Relaxed crystal structures

BaPb(BO3)2 (R-3), relaxed in r2SCAN:
{"group": "R-3", "cell": {"a": 5.11, "c": 18.229}, "sites": [["Ba", "3a", 0, 0, 0], ["Pb", "3b", 0, 0, 0.5], ["B", "6c", 0, 0, 0.2329], ["O", "18f", 0.043, 0.2879, 0.2369]]}

GaBO3 (R-3c), relaxed in PBEsol:
{"group": "R-3c", "cell": {"a": 4.585, "c": 14.176}, "sites": [["Ga", "6b", 0, 0, 0], ["B", "6a", 0, 0, 0.25], ["O", "18e", 0.3011, 0, 0.25]]}
